Relaxed surfaces of AuGa (Pnma)

Miller indices refer to the conventional cell with roughly a = 6.2 Å, b = 3.5 Å, c = 6.4 Å. A slab's termination, or an adsorbate's site, needn't be the most stable one. Unless it was free, the lattice is the bulk crystal's, which may come from another functional.

A (011) slab (16 Au and 16 Ga atoms), relaxed in PBEsol:
32
Lattice="6.0918 0 0 0 7.2811 0 0 0 25.6601" pbc="T T F"
Ga 4.138 0.704 7.288
Ga 5 4.345 7.288
Au 0.048 2.14 8.033
Au 2.998 5.78 8.033
Au 3.026 2.89 8.168
Au 0.02 6.531 8.168
Ga 1.955 0.702 9.027
Ga 1.09 4.343 9.027
Ga 4.949 2.743 10.279
Ga 4.189 6.383 10.279
Au 0.087 0.557 11.071
Au 2.959 4.198 11.071
Au 3.063 1.248 11.383
Au 6.075 4.888 11.383
Ga 1.101 2.707 12.292
Ga 1.945 6.348 12.292
Ga 4.991 0.999 13.368
Ga 4.147 4.639 13.368
Au 3.029 2.458 14.277
Au 0.017 6.099 14.277
Au 6.005 3.148 14.589
Au 3.132 6.789 14.589
Ga 1.143 0.963 15.381
Ga 1.903 4.604 15.381
Ga 4.136 3.004 16.633
Ga 5.001 6.644 16.633
Au 3.066 0.816 17.492
Au 6.072 4.456 17.492
Au 6.044 1.566 17.627
Au 3.094 5.207 17.627
Ga 1.954 3.002 18.372
Ga 1.092 6.642 18.372

A (210) slab (20 Au and 20 Ga atoms), relaxed in PBEsol:
40
Lattice="6.3245 0 0 0 9.4431 0 0 0 24.6247" pbc="T T F"
Ga 0.401 2.279 7.289
Ga 2.761 7.001 7.289
Au 1.827 0.062 7.361
Au 1.335 4.784 7.361
Ga 3.785 3.962 7.729
Ga 5.701 8.684 7.729
Au 4.309 1.423 8.101
Au 5.178 6.144 8.101
Au 1.99 2.659 9.479
Au 1.172 7.38 9.479
Ga 2.733 0.065 9.791
Ga 0.43 4.786 9.791
Ga 5.874 1.936 10.146
Ga 3.612 6.657 10.146
Au 4.322 4.07 10.493
Au 5.165 8.792 10.493
Au 1.17 0.662 11.845
Au 1.992 5.383 11.845
Ga 2.682 2.777 12.07
Ga 0.48 7.498 12.07
Ga 5.844 4.701 12.554
Ga 3.643 9.423 12.554
Au 5.154 2.095 12.78
Au 4.333 6.816 12.78
Au 1.16 3.408 14.132
Au 2.003 8.13 14.132
Ga 0.45 0.821 14.478
Ga 2.712 5.543 14.478
Ga 3.592 2.692 14.833
Ga 5.895 7.414 14.833
Au 4.334 0.098 15.146
Au 5.153 4.819 15.146
Au 2.016 1.334 16.524
Au 1.147 6.056 16.524
Ga 0.623 3.516 16.895
Ga 2.539 8.238 16.895
Ga 5.923 0.478 17.336
Au 4.497 2.694 17.264
Ga 3.563 5.199 17.336
Au 4.99 7.416 17.264

A (110) slab (16 Au and 16 Ga atoms), relaxed in PBEsol:
32
Lattice="6.3245 0 0 0 7.08 0 0 0 26.1843" pbc="T T F"
Ga 3.208 1.091 7.36
Au 1.935 3.166 7.877
Au 5.234 6.866 7.937
Ga 5.854 2.301 8.025
Ga 0.554 5.094 8.582
Au 4.34 4.14 9.042
Au 1.291 0.5 9.234
Ga 3.585 6.535 9.85
Ga 2.785 2.374 10.275
Au 5.193 1.461 10.675
Au 1.945 4.829 10.902
Ga 5.818 3.986 11.228
Ga 0.441 6.772 11.725
Au 4.351 5.863 12.337
Au 1.168 2.237 12.368
Ga 3.66 1.369 12.793
Ga 2.665 4.146 13.391
Au 5.157 3.278 13.817
Au 1.973 6.732 13.848
Ga 5.883 5.823 14.459
Ga 0.507 1.529 14.956
Au 4.379 0.686 15.283
Au 1.131 4.054 15.51
Ga 3.54 3.141 15.909
Ga 2.739 6.06 16.334
Au 5.034 5.015 16.95
Au 1.985 1.375 17.142
Ga 5.771 0.422 17.603
Ga 0.47 3.214 18.159
Au 1.091 5.729 18.248
Au 4.39 2.349 18.307
Ga 3.117 4.424 18.824
